Relaxed structures from a DFT study of a free-standing (100) film of 8 cation layers cut from rock salt (Fm-3m) MgO; 2×2 cell, with 4 H2O taken up on each face per 35 Å² cell

They can include metastable forms, forms that only their symmetry keeps from distorting, and reference structures, such as a clean host or a free molecule. Many lattices were held, and may come from another functional. Learned potentials proposed many of the starting structures, and made any amorphous part.

A film (16 H, 32 Mg and 40 O atoms), relaxed in r2SCAN+rVV10:
88
Lattice="5.9211 0 0 0 5.9211 0 0 0 34.1" pbc="T T F"
H 1.296 4.046 6.978
H 0.753 1.407 7.157
H 3.499 1.497 7.207
H 4.789 5.243 7.249
H 4.584 2.602 7.339
H 3.335 4.551 7.39
H 1.665 0.157 7.5
O 1.618 1.184 7.524
O 4.432 1.64 7.459
O 4.355 4.422 7.509
O 1.838 4.531 7.605
H 2.778 3.08 8.678
O 2.977 2.937 9.62
Mg 1.439 1.411 9.699
Mg 4.504 1.421 9.677
O 0.019 2.949 9.724
Mg 1.42 4.51 9.658
Mg 4.509 4.489 9.692
O 2.984 0.002 9.764
O 5.92 5.92 9.768
O 1.498 1.493 11.811
O 4.432 1.5 11.807
Mg 0.007 2.959 11.789
O 1.496 4.427 11.807
O 4.434 4.42 11.808
Mg 0.003 5.92 11.823
Mg 2.968 5.919 11.795
Mg 2.959 2.964 11.871
O 0.002 0 13.903
Mg 1.483 1.479 13.909
Mg 4.445 1.481 13.907
O 0.004 2.96 13.909
O 2.963 2.961 13.924
Mg 1.482 4.441 13.908
Mg 4.446 4.439 13.909
O 2.965 5.92 13.907
Mg 0.003 0 16.006
Mg 2.964 0 16.003
O 1.482 1.478 16.003
O 4.445 1.479 16.004
Mg 0.003 2.96 16.003
Mg 2.963 2.96 16.007
O 1.482 4.442 16.004
O 4.445 4.441 16.004
O 0.003 0 18.1
O 2.962 0 18.099
Mg 1.483 1.479 18.098
Mg 4.444 1.48 18.1
O 0.004 2.959 18.099
O 2.962 2.959 18.099
Mg 1.483 4.441 18.101
Mg 4.444 4.44 18.096
Mg 0.001 0 20.196
Mg 2.964 0.001 20.194
O 1.483 1.478 20.2
O 4.443 1.48 20.194
Mg 0.003 2.959 20.194
Mg 2.962 2.958 20.195
O 1.483 4.441 20.196
O 4.443 4.439 20.179
Mg 4.44 4.433 22.232
Mg 1.484 1.478 22.279
Mg 4.445 1.482 22.313
O 2.976 2.97 22.296
O 5.911 2.972 22.292
Mg 1.484 4.443 22.308
O 2.984 5.908 22.295
O 5.903 5.906 22.296
O 1.484 1.472 24.334
O 1.48 4.457 24.339
Mg 0.062 0.056 24.425
Mg 2.915 0.061 24.41
O 4.454 1.492 24.378
Mg 0.072 2.912 24.404
Mg 2.894 2.894 24.444
O 4.467 4.45 24.482
H 4.324 4.251 25.423
O 2.874 3.309 26.497
O 0.3 3.087 26.578
H 1.327 3.135 26.602
O 2.985 5.825 26.593
O 5.766 5.903 26.643
H 2.856 4.805 26.711
H 4.804 0.132 26.764
H 2.165 0.338 26.856
H 0.078 2.221 26.942
H 5.911 4.97 26.894
H 3.362 2.767 27.122

A film (16 H, 32 Mg and 40 O atoms), relaxed in r2SCAN+rVV10:
88
Lattice="5.9211 0 0 0 5.9211 0 0 0 34.2" pbc="T T F"
H 1.31 4.047 7.014
H 0.766 1.407 7.196
H 3.513 1.499 7.245
H 4.803 5.243 7.293
H 4.598 2.603 7.382
H 3.348 4.552 7.43
H 1.678 0.159 7.539
O 4.446 1.641 7.499
O 1.631 1.185 7.564
O 4.367 4.422 7.55
O 1.85 4.532 7.643
H 2.788 3.08 8.717
Mg 1.448 1.411 9.738
Mg 4.513 1.421 9.717
O 2.986 2.937 9.659
Mg 1.429 4.51 9.695
Mg 4.518 4.488 9.732
O 2.992 0.002 9.803
O 0.028 2.949 9.763
O 0.008 5.92 9.806
O 1.505 1.493 11.849
O 4.439 1.5 11.846
Mg 0.015 2.959 11.828
O 1.503 4.427 11.845
O 4.441 4.42 11.846
Mg 2.975 5.919 11.833
Mg 2.966 2.963 11.908
Mg 0.011 5.919 11.861
Mg 1.489 1.479 13.947
Mg 4.451 1.481 13.945
O 0.011 2.96 13.947
Mg 1.488 4.441 13.946
Mg 4.452 4.439 13.947
O 0.009 5.921 13.94
O 2.971 5.92 13.945
O 2.97 2.961 13.961
Mg 0.009 0 16.043
Mg 2.969 0 16.04
O 1.488 1.478 16.041
O 4.45 1.479 16.042
Mg 0.009 2.96 16.04
Mg 2.969 2.96 16.044
O 1.488 4.442 16.042
O 4.451 4.441 16.042
O 0.011 0.001 18.137
O 2.969 0 18.136
Mg 1.49 1.479 18.134
Mg 4.45 1.48 18.137
O 0.011 2.959 18.136
O 2.969 2.959 18.136
Mg 1.489 4.441 18.138
Mg 4.45 4.441 18.133
Mg 0.009 0.001 20.231
Mg 2.973 0.001 20.233
O 1.491 1.479 20.238
O 4.451 1.48 20.23
Mg 0.011 2.958 20.231
Mg 2.971 2.959 20.231
O 1.491 4.441 20.233
O 4.452 4.44 20.215
Mg 1.491 1.48 22.317
O 2.989 2.974 22.328
O 5.918 2.971 22.333
Mg 1.489 4.443 22.343
Mg 4.458 4.435 22.266
O 2.996 5.907 22.332
O 5.913 5.909 22.331
Mg 4.454 1.483 22.352
O 1.5 1.475 24.362
O 4.451 1.49 24.423
Mg 2.907 2.914 24.436
O 1.488 4.453 24.37
Mg 0.072 0.063 24.453
Mg 2.922 0.058 24.458
Mg 0.086 2.894 24.489
O 4.417 4.455 24.534
H 4.565 4.274 25.477
O 2.703 3.069 26.607
O 0.117 3.3 26.55
O 0.062 5.799 26.614
H 1.678 3.098 26.651
O 2.818 5.892 26.69
H 1.855 0.145 26.77
H 0.052 4.764 26.751
H 2.879 4.94 26.903
H 5.158 0.239 26.959
H 2.965 2.209 26.96
H 5.574 2.75 27.186

A film (16 H, 32 Mg and 40 O atoms), relaxed in r2SCAN+rVV10:
88
Lattice="5.9211 0 0 0 5.9211 0 0 0 34.1" pbc="T T F"
H 2.087 1.371 6.988
H 4.547 3.829 6.988
H 1.099 4.819 6.994
H 4.403 0.426 7.378
H 5.493 1.515 7.378
H 1.425 2.796 7.377
H 3.123 4.493 7.377
O 4.525 1.393 7.492
O 1.362 1.757 7.492
O 1.673 4.246 7.508
O 4.161 4.555 7.491
H 3.017 2.901 8.644
O 2.973 2.946 9.607
Mg 1.419 4.5 9.594
O 2.959 0.015 9.712
Mg 1.415 1.42 9.656
Mg 4.497 1.422 9.692
O 5.904 2.96 9.712
Mg 4.499 4.503 9.656
O -0.001 5.919 9.737
O 1.491 1.495 11.778
O 4.426 1.492 11.786
Mg 0.002 2.965 11.762
Mg 2.957 2.961 11.844
O 1.495 4.424 11.772
O 4.424 4.427 11.778
Mg 0.005 5.914 11.791
Mg 2.954 5.917 11.762
Mg 1.477 1.479 13.878
Mg 4.441 1.478 13.878
O 2.959 2.96 13.894
O 5.92 2.961 13.878
Mg 1.478 4.44 13.879
Mg 4.44 4.441 13.878
O -0.001 5.919 13.872
O 2.958 5.92 13.878
Mg 2.958 0 15.971
Mg 5.92 -0.001 15.974
O 1.477 1.479 15.972
O 4.44 1.479 15.972
Mg 2.959 2.96 15.975
Mg 5.92 2.96 15.971
O 1.478 4.441 15.973
O 4.44 4.441 15.973
O 2.958 0 18.067
O 5.92 0.001 18.067
Mg 1.478 1.479 18.065
Mg 4.439 1.48 18.067
O 0 2.959 18.066
O 2.958 2.959 18.066
Mg 1.478 4.441 18.068
Mg 4.44 4.44 18.064
O 4.44 4.44 20.145
Mg 2.961 0.001 20.162
Mg 5.919 0.001 20.16
O 1.479 1.479 20.167
O 4.439 1.48 20.159
Mg 2.959 2.959 20.16
Mg 5.92 2.958 20.161
O 1.478 4.441 20.162
Mg 1.478 1.479 22.246
Mg 4.444 4.435 22.197
Mg 4.441 1.482 22.281
O 2.975 2.973 22.257
O 5.904 2.971 22.262
Mg 1.476 4.442 22.272
O 2.982 5.906 22.261
O 5.899 5.909 22.26
O 1.484 1.475 24.291
O 1.472 4.453 24.299
Mg 0.056 0.063 24.38
Mg 2.906 0.057 24.386
O 4.435 1.489 24.352
Mg 0.069 2.893 24.418
Mg 2.89 2.913 24.365
O 4.399 4.455 24.462
H 4.55 4.273 25.404
O 2.682 3.069 26.535
O 0.095 3.3 26.478
O 0.041 5.801 26.54
H 1.657 3.099 26.579
O 2.799 5.893 26.618
H 1.836 0.147 26.698
H 0.03 4.766 26.679
H 2.858 4.941 26.833
H 5.137 0.242 26.883
H 2.943 2.211 26.894
H 5.55 2.751 27.112
